Relaxed structures from a DFT study of an adlayer of PF3 on Si-terminated hexagonal MoSi2(10-11)

They can include metastable forms and reference structures, such as a clean host or a free molecule. Learned potentials proposed many of the starting structures, and made any amorphous part.

A slab (F12Mo18P4Si42), relaxed in rev-vdW-DF2 with the first 27 atoms held:
76
Lattice="10.3614 0 0 -1.1248 10.3002 0 0 0 25" pbc="T T F"
Si 4.466 0.665 6
Si 9.451 2.389 6.018
Si 7.545 4.098 6
Si 2.169 5.822 6.018
Si 0.262 7.532 6
Si 5.248 9.255 6.018
Si 1.502 1.751 6.596
Si 4.58 5.184 6.596
Si 7.659 8.617 6.596
Si 7.383 1.099 7.139
Mo 5.476 2.832 7.148
Si 0.1 4.532 7.139
Mo 8.555 6.265 7.148
Si 3.179 7.965 7.139
Mo 1.273 9.699 7.148
Mo 9.818 0.487 7.717
Mo 2.536 3.92 7.717
Mo 5.614 7.354 7.717
Si 3.408 1.566 8.296
Mo 8.417 3.292 8.287
Si 6.487 4.999 8.296
Mo 1.134 6.726 8.287
Si -0.796 8.433 8.296
Mo 4.213 10.159 8.287
Si 0.491 2.657 8.839
Si 3.57 6.09 8.839
Si 6.649 9.524 8.839
Si 1.384 0.364 9.37
Si 6.387 2.077 9.421
Si 4.463 3.797 9.37
Si 9.465 5.511 9.422
Si 7.542 7.231 9.371
Si 2.183 8.945 9.421
Si 8.81 1.447 10.033
Si 1.527 4.88 10.029
Si 4.607 8.314 10.03
Mo 2.385 2.526 10.488
Mo 5.464 5.962 10.484
Mo 8.544 9.392 10.485
Si 4.295 0.818 10.584
Si 7.375 4.249 10.581
Si 0.092 7.684 10.583
Mo 6.738 0.169 11.144
Mo 9.815 3.602 11.143
Mo 2.535 7.036 11.143
Mo 5.294 3.029 11.785
Mo 8.376 6.455 11.79
Mo 1.094 9.889 11.785
Si 0.295 1.262 11.881
Si 3.363 4.693 11.875
Si 6.445 8.123 11.88
Si 7.791 2.349 12.172
Si 0.517 5.781 12.166
Si 3.597 9.216 12.167
Si 3.07 1.783 12.781
Si 6.155 5.225 12.766
Si 9.232 8.65 12.78
Si 8.74 0.068 12.853
Si 1.451 3.5 12.872
Si 4.531 6.933 12.873
P 5.446 2.689 14.133
P 8.558 6.034 14.128
P 1.278 9.487 14.124
F 8.811 4.559 14.636
F 5.645 1.225 14.704
F 1.464 8.012 14.659
F 6.65 3.297 14.977
F -0.623 6.659 14.988
F 2.507 10.058 14.959
F 4.331 3.197 15.136
F 7.428 6.46 15.157
F 0.187 9.999 15.152
P 6.706 9.707 16.123
F 8.335 0.918 16.216
F 8.033 9.012 16.66
F 5.881 9.681 17.483

A slab (F15Mo18P5Si42), relaxed in rev-vdW-DF2 with the first 27 atoms held:
80
Lattice="10.3614 0 0 -1.1248 10.3002 0 0 0 25" pbc="T T F"
Si 4.466 0.665 6
Si 9.451 2.389 6.018
Si 7.545 4.098 6
Si 2.169 5.822 6.018
Si 0.262 7.532 6
Si 5.248 9.255 6.018
Si 1.502 1.751 6.596
Si 4.58 5.184 6.596
Si 7.659 8.617 6.596
Si 7.383 1.099 7.139
Mo 5.476 2.832 7.148
Si 0.1 4.532 7.139
Mo 8.555 6.265 7.148
Si 3.179 7.965 7.139
Mo 1.273 9.699 7.148
Mo 9.818 0.487 7.717
Mo 2.536 3.92 7.717
Mo 5.614 7.354 7.717
Si 3.408 1.566 8.296
Mo 8.417 3.292 8.287
Si 6.487 4.999 8.296
Mo 1.134 6.726 8.287
Si -0.796 8.433 8.296
Mo 4.213 10.159 8.287
Si 0.491 2.657 8.839
Si 3.57 6.09 8.839
Si 6.649 9.524 8.839
Si 1.383 0.365 9.371
Si 6.388 2.077 9.421
Si 4.463 3.797 9.369
Si 9.465 5.511 9.421
Si 7.541 7.231 9.369
Si 2.183 8.947 9.422
Si 8.811 1.447 10.036
Si 1.526 4.88 10.03
Si 4.606 8.315 10.03
Mo 2.387 2.525 10.488
Mo 5.465 5.962 10.483
Mo 8.545 9.39 10.48
Si 4.296 0.819 10.585
Si 7.375 4.249 10.582
Si 0.093 7.684 10.582
Mo 6.739 0.171 11.147
Mo 9.816 3.602 11.144
Mo 2.534 7.038 11.142
Mo 5.293 3.032 11.782
Mo 8.374 6.46 11.787
Mo 1.092 9.887 11.789
Si 0.289 1.256 11.892
Si 3.367 4.698 11.874
Si 6.444 8.127 11.879
Si 7.792 2.35 12.176
Si 0.512 5.782 12.167
Si 3.599 9.218 12.169
Si 3.064 1.78 12.789
Si 6.155 5.229 12.768
Si 9.223 8.66 12.774
Si 8.732 0.073 12.865
Si 1.453 3.506 12.856
Si 4.53 6.935 12.871
P 5.425 2.714 14.128
P 8.535 6.074 14.126
P 1.281 9.435 14.122
F 1.494 7.948 14.613
F 5.529 1.254 14.734
F 8.762 4.598 14.658
F 6.667 3.251 14.97
F -0.636 6.68 14.991
F 2.492 10.007 14.975
F 4.342 3.315 15.117
F 7.411 6.529 15.145
F 0.177 9.893 15.162
F 10.088 2.151 15.724
F 5.655 8.931 15.737
P 6.717 10.086 16.03
P 0.794 3.235 16.224
F 7.888 9.167 16.589
F 1.927 2.214 16.674
F 7.255 0.266 17.427
F 0.154 3.497 17.655

A slab (F15Mo18P5Si42), relaxed in rev-vdW-DF2 with the first 27 atoms held:
80
Lattice="10.3614 0 0 -1.1248 10.3002 0 0 0 25" pbc="T T F"
Si 4.466 0.665 6
Si 9.451 2.389 6.018
Si 7.545 4.098 6
Si 2.169 5.822 6.018
Si 0.262 7.532 6
Si 5.248 9.255 6.018
Si 1.502 1.751 6.596
Si 4.58 5.184 6.596
Si 7.659 8.617 6.596
Si 7.383 1.099 7.139
Mo 5.476 2.832 7.148
Si 0.1 4.532 7.139
Mo 8.555 6.265 7.148
Si 3.179 7.965 7.139
Mo 1.273 9.699 7.148
Mo 9.818 0.487 7.717
Mo 2.536 3.92 7.717
Mo 5.614 7.354 7.717
Si 3.408 1.566 8.296
Mo 8.417 3.292 8.287
Si 6.487 4.999 8.296
Mo 1.134 6.726 8.287
Si -0.796 8.433 8.296
Mo 4.213 10.159 8.287
Si 0.491 2.657 8.839
Si 3.57 6.09 8.839
Si 6.649 9.524 8.839
Si 1.383 0.365 9.371
Si 6.388 2.077 9.421
Si 4.463 3.797 9.369
Si 9.465 5.511 9.421
Si 7.541 7.231 9.369
Si 2.183 8.947 9.422
Si 8.811 1.447 10.037
Si 1.526 4.88 10.03
Si 4.606 8.315 10.03
Mo 2.387 2.525 10.488
Mo 5.465 5.962 10.483
Mo 8.545 9.39 10.48
Si 4.296 0.82 10.586
Si 7.375 4.249 10.582
Si 0.093 7.684 10.582
Mo 6.739 0.171 11.148
Mo 9.816 3.602 11.144
Mo 2.534 7.038 11.142
Mo 5.293 3.032 11.781
Mo 8.374 6.461 11.787
Mo 1.093 9.887 11.789
Si 0.29 1.257 11.893
Si 3.366 4.698 11.874
Si 6.444 8.127 11.879
Si 7.792 2.35 12.176
Si 0.512 5.782 12.168
Si 3.6 9.218 12.169
Si 3.064 1.78 12.789
Si 6.156 5.23 12.767
Si 9.224 8.66 12.774
Si 8.732 0.073 12.865
Si 1.452 3.506 12.856
Si 4.53 6.935 12.871
P 5.425 2.718 14.128
P 8.536 6.075 14.127
P 1.282 9.434 14.122
F 1.496 7.946 14.612
F 5.525 1.259 14.737
F 8.766 4.6 14.659
F 6.67 3.251 14.969
F -0.638 6.685 14.992
F 2.493 10.005 14.975
F 4.344 3.324 15.116
F 7.41 6.528 15.145
F 0.178 9.889 15.162
F 10.093 2.154 15.742
F 5.652 8.938 15.733
P 6.717 10.091 16.026
P 0.812 3.229 16.231
F 7.885 9.169 16.585
F 1.95 2.201 16.651
F 7.255 0.271 17.424
F 0.2 3.48 17.677

A slab (F15Mo18P5Si42), relaxed in rev-vdW-DF2 with the first 27 atoms held:
80
Lattice="10.3614 0 0 -1.1248 10.3002 0 0 0 25" pbc="T T F"
Si 4.466 0.665 6
Si 9.451 2.389 6.018
Si 7.545 4.098 6
Si 2.169 5.822 6.018
Si 0.262 7.532 6
Si 5.248 9.255 6.018
Si 1.502 1.751 6.596
Si 4.58 5.184 6.596
Si 7.659 8.617 6.596
Si 7.383 1.099 7.139
Mo 5.476 2.832 7.148
Si 0.1 4.532 7.139
Mo 8.555 6.265 7.148
Si 3.179 7.965 7.139
Mo 1.273 9.699 7.148
Mo 9.818 0.487 7.717
Mo 2.536 3.92 7.717
Mo 5.614 7.354 7.717
Si 3.408 1.566 8.296
Mo 8.417 3.292 8.287
Si 6.487 4.999 8.296
Mo 1.134 6.726 8.287
Si -0.796 8.433 8.296
Mo 4.213 10.159 8.287
Si 0.491 2.657 8.839
Si 3.57 6.09 8.839
Si 6.649 9.524 8.839
Si 1.384 0.364 9.369
Si 6.386 2.077 9.421
Si 4.463 3.798 9.369
Si 9.466 5.513 9.422
Si 7.541 7.231 9.371
Si 2.184 8.944 9.421
Si 8.809 1.446 10.03
Si 1.527 4.881 10.03
Si 4.608 8.314 10.036
Mo 2.386 2.528 10.483
Mo 5.466 5.957 10.48
Mo 8.544 9.391 10.488
Si 4.296 0.815 10.582
Si 7.375 4.25 10.582
Si 0.092 7.686 10.586
Mo 6.737 0.169 11.144
Mo 9.816 3.604 11.142
Mo 2.535 7.037 11.148
Mo 5.296 3.027 11.786
Mo 8.375 6.454 11.789
Mo 1.089 9.899 11.781
Si 0.288 1.264 11.874
Si 3.365 4.694 11.879
Si 6.447 8.123 11.893
Si 7.794 2.349 12.167
Si 0.521 5.785 12.169
Si 3.588 9.217 12.177
Si 3.077 1.797 12.768
Si 6.144 5.227 12.774
Si 9.221 8.646 12.789
Si 8.735 0.072 12.855
Si 1.451 3.502 12.871
Si 4.528 6.939 12.865
P 5.456 2.643 14.126
P 8.562 5.999 14.123
P 1.22 9.583 14.127
F 8.78 4.511 14.61
F 5.68 1.168 14.66
F 1.317 8.123 14.735
F 6.648 3.248 14.99
F -0.59 6.573 14.977
F 2.466 10.114 14.969
F 4.333 3.102 15.143
F 0.14 10.191 15.116
F 7.456 6.449 15.162
F 2.56 5.499 15.73
F 5.877 9.013 15.715
P 3.621 6.655 16.021
P 6.951 10.087 16.22
F 4.785 5.739 16.599
F 8.087 9.058 16.644
F 3.022 7.148 17.409
F 7.45 0.028 17.662

A slab (F15Mo18P5Si42), relaxed in rev-vdW-DF2 with the first 27 atoms held:
80
Lattice="10.3614 0 0 -1.1248 10.3002 0 0 0 25" pbc="T T F"
Si 4.466 0.665 6
Si 9.451 2.389 6.018
Si 7.545 4.098 6
Si 2.169 5.822 6.018
Si 0.262 7.532 6
Si 5.248 9.255 6.018
Si 1.502 1.751 6.596
Si 4.58 5.184 6.596
Si 7.659 8.617 6.596
Si 7.383 1.099 7.139
Mo 5.476 2.832 7.148
Si 0.1 4.532 7.139
Mo 8.555 6.265 7.148
Si 3.179 7.965 7.139
Mo 1.273 9.699 7.148
Mo 9.818 0.487 7.717
Mo 2.536 3.92 7.717
Mo 5.614 7.354 7.717
Si 3.408 1.566 8.296
Mo 8.417 3.292 8.287
Si 6.487 4.999 8.296
Mo 1.134 6.726 8.287
Si -0.796 8.433 8.296
Mo 4.213 10.159 8.287
Si 0.491 2.657 8.839
Si 3.57 6.09 8.839
Si 6.649 9.524 8.839
Si 1.384 0.364 9.369
Si 6.386 2.078 9.421
Si 4.462 3.798 9.369
Si 9.465 5.513 9.422
Si 7.541 7.231 9.371
Si 2.184 8.944 9.421
Si 8.809 1.447 10.03
Si 1.527 4.882 10.03
Si 4.607 8.314 10.037
Mo 2.386 2.528 10.483
Mo 5.466 5.957 10.48
Mo 8.544 9.392 10.488
Si 4.295 0.816 10.582
Si 7.375 4.25 10.582
Si 0.092 7.686 10.585
Mo 6.737 0.169 11.144
Mo 9.816 3.604 11.142
Mo 2.535 7.037 11.147
Mo 5.295 3.028 11.787
Mo 8.375 6.454 11.789
Mo 1.089 9.899 11.781
Si 0.287 1.265 11.874
Si 3.365 4.694 11.878
Si 6.447 8.123 11.892
Si 7.794 2.349 12.168
Si 0.52 5.785 12.169
Si 3.588 9.217 12.177
Si 3.076 1.796 12.767
Si 6.144 5.227 12.774
Si 9.221 8.647 12.789
Si 8.735 0.073 12.856
Si 1.451 3.502 12.871
Si 4.528 6.94 12.865
P 5.454 2.645 14.127
P 8.562 6.003 14.122
P 1.22 9.582 14.128
F 8.774 4.516 14.614
F 5.679 1.17 14.662
F 1.323 8.122 14.734
F 6.643 3.252 14.993
F -0.587 6.573 14.975
F 2.464 10.117 14.97
F 4.328 3.103 15.143
F 0.138 10.185 15.116
F 7.459 6.461 15.161
F 2.572 5.508 15.742
F 5.877 9.028 15.731
P 3.637 6.663 16.028
P 6.955 10.108 16.216
F 4.805 5.745 16.593
F 8.088 9.083 16.654
F 3.049 7.152 17.422
F 7.458 0.075 17.655

A slab (F15Mo18P5Si42), relaxed in rev-vdW-DF2 with the first 27 atoms held:
80
Lattice="10.3614 0 0 -1.1248 10.3002 0 0 0 25" pbc="T T F"
Si 4.466 0.665 6
Si 9.451 2.389 6.018
Si 7.545 4.098 6
Si 2.169 5.822 6.018
Si 0.262 7.532 6
Si 5.248 9.255 6.018
Si 1.502 1.751 6.596
Si 4.58 5.184 6.596
Si 7.659 8.617 6.596
Si 7.383 1.099 7.139
Mo 5.476 2.832 7.148
Si 0.1 4.532 7.139
Mo 8.555 6.265 7.148
Si 3.179 7.965 7.139
Mo 1.273 9.699 7.148
Mo 9.818 0.487 7.717
Mo 2.536 3.92 7.717
Mo 5.614 7.354 7.717
Si 3.408 1.566 8.296
Mo 8.417 3.292 8.287
Si 6.487 4.999 8.296
Mo 1.134 6.726 8.287
Si -0.796 8.433 8.296
Mo 4.213 10.159 8.287
Si 0.491 2.657 8.839
Si 3.57 6.09 8.839
Si 6.649 9.524 8.839
Si 1.384 0.364 9.371
Si 6.386 2.078 9.421
Si 4.462 3.798 9.369
Si 9.466 5.512 9.421
Si 7.541 7.231 9.37
Si 2.183 8.944 9.422
Si 8.81 1.446 10.028
Si 1.528 4.883 10.034
Si 4.606 8.314 10.036
Mo 2.386 2.528 10.483
Mo 5.465 5.957 10.484
Mo 8.543 9.394 10.484
Si 4.295 0.815 10.581
Si 7.375 4.251 10.582
Si 0.092 7.684 10.584
Mo 6.737 0.169 11.144
Mo 9.818 3.604 11.144
Mo 2.535 7.038 11.149
Mo 5.299 3.021 11.786
Mo 8.373 6.457 11.785
Mo 1.089 9.897 11.789
Si 0.285 1.26 11.876
Si 3.37 4.691 11.882
Si 6.446 8.126 11.884
Si 7.803 2.347 12.163
Si 0.515 5.786 12.173
Si 3.587 9.221 12.176
Si 3.08 1.795 12.767
Si 6.144 5.218 12.781
Si 9.225 8.652 12.774
Si 8.734 0.066 12.87
Si 1.454 3.501 12.868
Si 4.537 6.938 12.865
P 5.501 2.608 14.117
P 8.547 6.066 14.122
P 1.228 9.55 14.137
F 5.721 1.127 14.633
F 8.8 4.602 14.665
F 1.483 8.094 14.704
F 6.713 3.2 14.96
F -0.624 6.706 14.972
F 2.4 10.208 14.996
F 0.091 10.013 15.139
F 4.399 3.063 15.162
F 7.43 6.517 15.153
F 3.196 5.777 15.758
F 6.478 9.325 16.003
P 5.058 8.621 16.207
P 1.881 5.04 16.296
F 5.519 7.499 17.233
F 1.412 6.177 17.302
F 4.464 9.648 17.265
F 2.586 4.089 17.353

A slab (F18Mo18P6Si42), relaxed in rev-vdW-DF2 with the first 27 atoms held:
84
Lattice="10.3614 0 0 -1.1248 10.3002 0 0 0 25" pbc="T T F"
Si 4.466 0.665 6
Si 9.451 2.389 6.018
Si 7.545 4.098 6
Si 2.169 5.822 6.018
Si 0.262 7.532 6
Si 5.248 9.255 6.018
Si 1.502 1.751 6.596
Si 4.58 5.184 6.596
Si 7.659 8.617 6.596
Si 7.383 1.099 7.139
Mo 5.476 2.832 7.148
Si 0.1 4.532 7.139
Mo 8.555 6.265 7.148
Si 3.179 7.965 7.139
Mo 1.273 9.699 7.148
Mo 9.818 0.487 7.717
Mo 2.536 3.92 7.717
Mo 5.614 7.354 7.717
Si 3.408 1.566 8.296
Mo 8.417 3.292 8.287
Si 6.487 4.999 8.296
Mo 1.134 6.726 8.287
Si -0.796 8.433 8.296
Mo 4.213 10.159 8.287
Si 0.491 2.657 8.839
Si 3.57 6.09 8.839
Si 6.649 9.524 8.839
Si 1.384 0.365 9.369
Si 6.387 2.078 9.421
Si 4.462 3.798 9.369
Si 9.466 5.512 9.421
Si 7.541 7.231 9.369
Si 2.183 8.945 9.421
Si 8.81 1.448 10.035
Si 1.527 4.881 10.035
Si 4.606 8.315 10.035
Mo 2.387 2.525 10.481
Mo 5.466 5.958 10.481
Mo 8.545 9.392 10.481
Si 4.296 0.817 10.584
Si 7.375 4.251 10.584
Si 0.093 7.684 10.584
Mo 6.738 0.171 11.146
Mo 9.817 3.604 11.146
Mo 2.534 7.038 11.146
Mo 5.293 3.029 11.783
Mo 8.372 6.463 11.783
Mo 1.089 9.896 11.783
Si 0.286 1.261 11.884
Si 3.364 4.694 11.885
Si 6.443 8.128 11.885
Si 7.796 2.351 12.176
Si 0.513 5.785 12.176
Si 3.592 9.218 12.176
Si 3.064 1.794 12.776
Si 6.143 5.227 12.777
Si 9.222 8.66 12.777
Si 8.729 0.072 12.864
Si 1.446 3.506 12.864
Si 4.525 6.939 12.864
P 5.439 2.652 14.122
P 8.518 6.085 14.122
P 1.234 9.521 14.122
F 5.59 1.173 14.671
F 8.668 4.606 14.671
F 1.384 8.042 14.673
F 6.661 3.196 14.983
F -0.62 6.628 14.982
F 2.457 10.065 14.983
F 4.34 3.183 15.131
F 7.42 6.617 15.131
F 0.136 10.054 15.13
F 9.946 2.139 15.936
F 2.662 5.571 15.919
F 5.743 9.004 15.921
P 0.679 3.298 16.094
P 3.755 6.73 16.091
P 6.836 10.163 16.092
F 1.858 2.393 16.657
F 4.932 5.822 16.653
F 8.013 9.256 16.653
F 7.44 0.435 17.479
F 0.164 3.879 17.48
F 3.234 7.301 17.479

A slab (F18Mo18P6Si42), relaxed in rev-vdW-DF2 with the first 27 atoms held:
84
Lattice="10.3614 0 0 -1.1248 10.3002 0 0 0 25" pbc="T T F"
Si 4.466 0.665 6
Si 9.451 2.389 6.018
Si 7.545 4.098 6
Si 2.169 5.822 6.018
Si 0.262 7.532 6
Si 5.248 9.255 6.018
Si 1.502 1.751 6.596
Si 4.58 5.184 6.596
Si 7.659 8.617 6.596
Si 7.383 1.099 7.139
Mo 5.476 2.832 7.148
Si 0.1 4.532 7.139
Mo 8.555 6.265 7.148
Si 3.179 7.965 7.139
Mo 1.273 9.699 7.148
Mo 9.818 0.487 7.717
Mo 2.536 3.92 7.717
Mo 5.614 7.354 7.717
Si 3.408 1.566 8.296
Mo 8.417 3.292 8.287
Si 6.487 4.999 8.296
Mo 1.134 6.726 8.287
Si -0.796 8.433 8.296
Mo 4.213 10.159 8.287
Si 0.491 2.657 8.839
Si 3.57 6.09 8.839
Si 6.649 9.524 8.839
Si 1.377 0.369 9.387
Si 6.366 2.096 9.404
Si 4.457 3.804 9.386
Si 9.446 5.532 9.404
Si 7.535 7.237 9.386
Si 2.163 8.964 9.404
Si 8.77 1.461 10.073
Si 1.487 4.893 10.071
Si 4.565 8.325 10.072
Si 4.279 0.795 10.492
Si 7.36 4.226 10.482
Si 0.079 7.664 10.49
Mo 2.342 2.532 10.57
Mo 5.424 5.968 10.569
Mo 8.501 9.401 10.568
Mo 6.665 0.193 11.134
Mo 9.743 3.628 11.133
Mo 2.465 7.056 11.137
Mo 5.269 3.025 11.605
Mo 8.347 6.458 11.605
Mo 1.066 9.887 11.604
Si 0.333 1.277 11.892
Si 3.401 4.702 11.881
Si 6.474 8.138 11.878
Si 7.652 2.437 12.249
Si 0.367 5.866 12.241
Si 3.448 9.292 12.243
Si 8.634 0.151 12.734
Si 1.346 3.572 12.746
Si 3.489 1.533 12.768
Si 6.575 4.96 12.75
Si 4.429 6.998 12.764
Si -0.727 8.403 12.762
P 2.081 2.165 14.623
P 5.288 5.603 14.636
P 8.264 9.064 14.622
F 0.653 2.368 15.332
F 3.824 5.526 15.267
F 6.793 9.153 15.255
F 2.316 0.778 15.379
F 1.063 6.7 15.383
F 5.204 0.115 15.532
F 5.781 4.34 15.508
F 8.593 7.738 15.454
F 8.986 10.103 15.549
F 2.921 3.104 15.558
F 5.929 6.705 15.552
P 1.992 7.747 16.177
P 6.218 1.128 16.261
P 9.021 4.502 16.526
F 0.817 8.568 16.863
F 5.126 1.953 17.066
F 8.56 3.11 17.164
F 0.033 4.64 17.311
F 6.656 0.167 17.445
F 2.348 6.82 17.413
F 8.146 5.452 17.451

A slab (F18Mo18P6Si42), relaxed in rev-vdW-DF2 with the first 27 atoms held:
84
Lattice="10.3614 0 0 -1.1248 10.3002 0 0 0 25" pbc="T T F"
Si 4.466 0.665 6
Si 9.451 2.389 6.018
Si 7.545 4.098 6
Si 2.169 5.822 6.018
Si 0.262 7.532 6
Si 5.248 9.255 6.018
Si 1.502 1.751 6.596
Si 4.58 5.184 6.596
Si 7.659 8.617 6.596
Si 7.383 1.099 7.139
Mo 5.476 2.832 7.148
Si 0.1 4.532 7.139
Mo 8.555 6.265 7.148
Si 3.179 7.965 7.139
Mo 1.273 9.699 7.148
Mo 9.818 0.487 7.717
Mo 2.536 3.92 7.717
Mo 5.614 7.354 7.717
Si 3.408 1.566 8.296
Mo 8.417 3.292 8.287
Si 6.487 4.999 8.296
Mo 1.134 6.726 8.287
Si -0.796 8.433 8.296
Mo 4.213 10.159 8.287
Si 0.491 2.657 8.839
Si 3.57 6.09 8.839
Si 6.649 9.524 8.839
Si 1.384 0.365 9.369
Si 6.387 2.078 9.421
Si 4.463 3.798 9.369
Si 9.466 5.512 9.421
Si 7.541 7.231 9.369
Si 2.183 8.945 9.421
Si 8.81 1.448 10.035
Si 1.527 4.881 10.035
Si 4.606 8.315 10.035
Mo 2.387 2.525 10.481
Mo 5.466 5.958 10.481
Mo 8.545 9.392 10.481
Si 4.296 0.817 10.584
Si 7.375 4.251 10.584
Si 0.093 7.684 10.584
Mo 6.738 0.171 11.146
Mo 9.817 3.604 11.146
Mo 2.534 7.038 11.146
Mo 5.293 3.029 11.783
Mo 8.372 6.463 11.783
Mo 1.089 9.896 11.783
Si 0.286 1.261 11.885
Si 3.365 4.694 11.885
Si 6.443 8.128 11.884
Si 7.795 2.351 12.176
Si 0.513 5.785 12.176
Si 3.592 9.218 12.175
Si 3.064 1.793 12.777
Si 6.143 5.227 12.777
Si 9.222 8.66 12.776
Si 8.729 0.072 12.864
Si 1.446 3.506 12.864
Si 4.525 6.939 12.864
P 5.439 2.653 14.122
P 8.517 6.087 14.122
P 1.236 9.517 14.122
F 5.587 1.174 14.672
F 8.667 4.608 14.673
F 1.387 8.037 14.67
F 6.662 3.195 14.982
F -0.622 6.631 14.983
F 2.459 10.06 14.982
F 4.341 3.187 15.131
F 7.419 6.62 15.131
F 0.138 10.048 15.132
F 9.951 2.138 15.918
F 2.667 5.574 15.936
F 5.743 9.009 15.934
P 0.68 3.298 16.093
P 3.76 6.733 16.098
P 6.837 10.168 16.095
F 1.858 2.392 16.654
F 4.938 5.829 16.663
F 8.015 9.263 16.66
F 7.445 0.449 17.479
F 0.156 3.866 17.48
F 3.241 7.314 17.482

A slab (F18Mo18P6Si42), relaxed in rev-vdW-DF2 with the first 27 atoms held:
84
Lattice="10.3614 0 0 -1.1248 10.3002 0 0 0 25" pbc="T T F"
Si 4.466 0.665 6
Si 9.451 2.389 6.018
Si 7.545 4.098 6
Si 2.169 5.822 6.018
Si 0.262 7.532 6
Si 5.248 9.255 6.018
Si 1.502 1.751 6.596
Si 4.58 5.184 6.596
Si 7.659 8.617 6.596
Si 7.383 1.099 7.139
Mo 5.476 2.832 7.148
Si 0.1 4.532 7.139
Mo 8.555 6.265 7.148
Si 3.179 7.965 7.139
Mo 1.273 9.699 7.148
Mo 9.818 0.487 7.717
Mo 2.536 3.92 7.717
Mo 5.614 7.354 7.717
Si 3.408 1.566 8.296
Mo 8.417 3.292 8.287
Si 6.487 4.999 8.296
Mo 1.134 6.726 8.287
Si -0.796 8.433 8.296
Mo 4.213 10.159 8.287
Si 0.491 2.657 8.839
Si 3.57 6.09 8.839
Si 6.649 9.524 8.839
Si 1.377 0.371 9.386
Si 6.366 2.098 9.404
Si 4.456 3.804 9.386
Si 9.445 5.531 9.404
Si 7.535 7.237 9.386
Si 2.163 8.964 9.404
Si 8.768 1.461 10.075
Si 1.486 4.894 10.075
Si 4.565 8.328 10.075
Si 4.28 0.797 10.491
Si 7.359 4.23 10.491
Si 0.077 7.663 10.491
Mo 2.343 2.534 10.568
Mo 5.422 5.968 10.568
Mo 8.501 9.401 10.568
Mo 6.664 0.194 11.135
Mo 9.743 3.627 11.135
Mo 2.461 7.06 11.135
Mo 5.27 3.023 11.6
Mo 8.349 6.457 11.6
Mo 1.066 9.89 11.6
Si 0.326 1.271 11.889
Si 3.404 4.705 11.889
Si 6.483 8.138 11.889
Si 7.649 2.436 12.248
Si 0.366 5.869 12.248
Si 3.445 9.302 12.248
Si 8.627 0.136 12.744
Si 1.344 3.57 12.745
Si 4.423 7.003 12.745
Si 3.493 1.538 12.763
Si 6.571 4.971 12.763
Si -0.711 8.404 12.763
P 2.06 2.13 14.602
P 5.139 5.564 14.602
P 8.217 8.998 14.602
F 2.3 0.731 15.339
F 0.605 2.282 15.273
F 5.379 4.165 15.34
F 3.684 5.715 15.273
F 8.455 7.598 15.338
F 6.763 9.152 15.274
F 2.847 3.068 15.588
F 5.926 6.502 15.588
F 9.006 9.934 15.588
F 8.408 4.185 15.731
F 1.118 7.617 15.741
F 5.327 0.754 15.76
P 8.242 2.849 16.606
P 0.951 6.265 16.592
P 4.023 9.689 16.586
F 7.066 3.353 17.545
F -0.23 6.751 17.535
F 2.84 10.164 17.532
F 9.441 3.124 17.616
F 2.145 6.526 17.611
F 5.213 9.924 17.615

A slab (F18Mo18P6Si42), relaxed in rev-vdW-DF2 with the first 27 atoms held:
84
Lattice="10.3614 0 0 -1.1248 10.3002 0 0 0 25" pbc="T T F"
Si 4.466 0.665 6
Si 9.451 2.389 6.018
Si 7.545 4.098 6
Si 2.169 5.822 6.018
Si 0.262 7.532 6
Si 5.248 9.255 6.018
Si 1.502 1.751 6.596
Si 4.58 5.184 6.596
Si 7.659 8.617 6.596
Si 7.383 1.099 7.139
Mo 5.476 2.832 7.148
Si 0.1 4.532 7.139
Mo 8.555 6.265 7.148
Si 3.179 7.965 7.139
Mo 1.273 9.699 7.148
Mo 9.818 0.487 7.717
Mo 2.536 3.92 7.717
Mo 5.614 7.354 7.717
Si 3.408 1.566 8.296
Mo 8.417 3.292 8.287
Si 6.487 4.999 8.296
Mo 1.134 6.726 8.287
Si -0.796 8.433 8.296
Mo 4.213 10.159 8.287
Si 0.491 2.657 8.839
Si 3.57 6.09 8.839
Si 6.649 9.524 8.839
Si 1.384 0.365 9.368
Si 6.387 2.078 9.421
Si 4.463 3.798 9.368
Si 9.465 5.511 9.421
Si 7.542 7.231 9.368
Si 2.183 8.945 9.421
Si 8.81 1.447 10.033
Si 1.527 4.88 10.033
Si 4.606 8.314 10.033
Mo 2.388 2.525 10.483
Mo 5.466 5.958 10.482
Mo 8.545 9.392 10.483
Si 4.296 0.818 10.584
Si 7.375 4.251 10.584
Si 0.092 7.685 10.584
Mo 6.738 0.17 11.146
Mo 9.816 3.603 11.146
Mo 2.534 7.036 11.146
Mo 5.293 3.028 11.781
Mo 8.372 6.462 11.781
Mo 1.089 9.895 11.78
Si 0.286 1.26 11.883
Si 3.365 4.693 11.883
Si 6.444 8.127 11.883
Si 7.793 2.35 12.17
Si 0.511 5.783 12.17
Si 3.59 9.217 12.17
Si 3.061 1.791 12.782
Si 6.14 5.225 12.782
Si 9.219 8.658 12.782
Si 8.726 0.07 12.863
Si 1.443 3.503 12.864
Si 4.522 6.936 12.863
P 5.442 2.642 14.118
P 8.521 6.073 14.118
P 1.239 9.506 14.118
F 5.567 1.166 14.669
F 8.648 4.596 14.668
F 1.364 8.03 14.668
F 6.685 3.159 14.972
F -0.598 6.59 14.972
F 2.483 10.022 14.971
F 4.366 3.21 15.133
F 7.446 6.639 15.133
F 0.165 10.075 15.133
P 8.411 0.527 16.17
F 9.525 1.675 16.237
P 1.128 3.96 16.173
F 2.24 5.11 16.247
P 4.207 7.394 16.171
F 5.319 8.544 16.238
F 1.988 2.789 16.811
F 5.069 6.226 16.811
F 8.147 9.656 16.807
F 7.603 0.948 17.468
F 0.313 4.378 17.469
F 3.396 7.816 17.468
